Relaxed structures from a DFT study of a free-standing 2.2 nm thick (111) film of Rh (Fm-3m); 10 atomic layers

They can include metastable forms, forms that only their symmetry keeps from distorting, and reference structures, such as a clean host or a free molecule. Many lattices were held, and may come from another functional.

A film (10 Rh atoms), relaxed in PBEsol:
10
Lattice="2.6902 0 0 1.3451 2.3298 0 0 0 34.8" pbc="T T F"
Rh 0 0 7.663
Rh 2.69 1.553 9.792
Rh 1.345 0.777 11.952
Rh 0 0 14.135
Rh 2.69 1.553 16.313
Rh 1.345 0.777 18.487
Rh 0 0 20.665
Rh 2.69 1.553 22.848
Rh 1.345 0.777 25.008
Rh 0 0 27.137

A film (10 Rh atoms), relaxed in r2SCAN:
10
Lattice="2.6902 0 0 1.3451 2.3298 0 0 0 34.8" pbc="T T F"
Rh 0 0 7.567
Rh 2.69 1.553 9.722
Rh 1.345 0.777 11.902
Rh 0 0 14.107
Rh 2.69 1.553 16.302
Rh 1.345 0.777 18.498
Rh 0 0 20.693
Rh 2.69 1.553 22.898
Rh 1.345 0.777 25.078
Rh 0 0 27.233
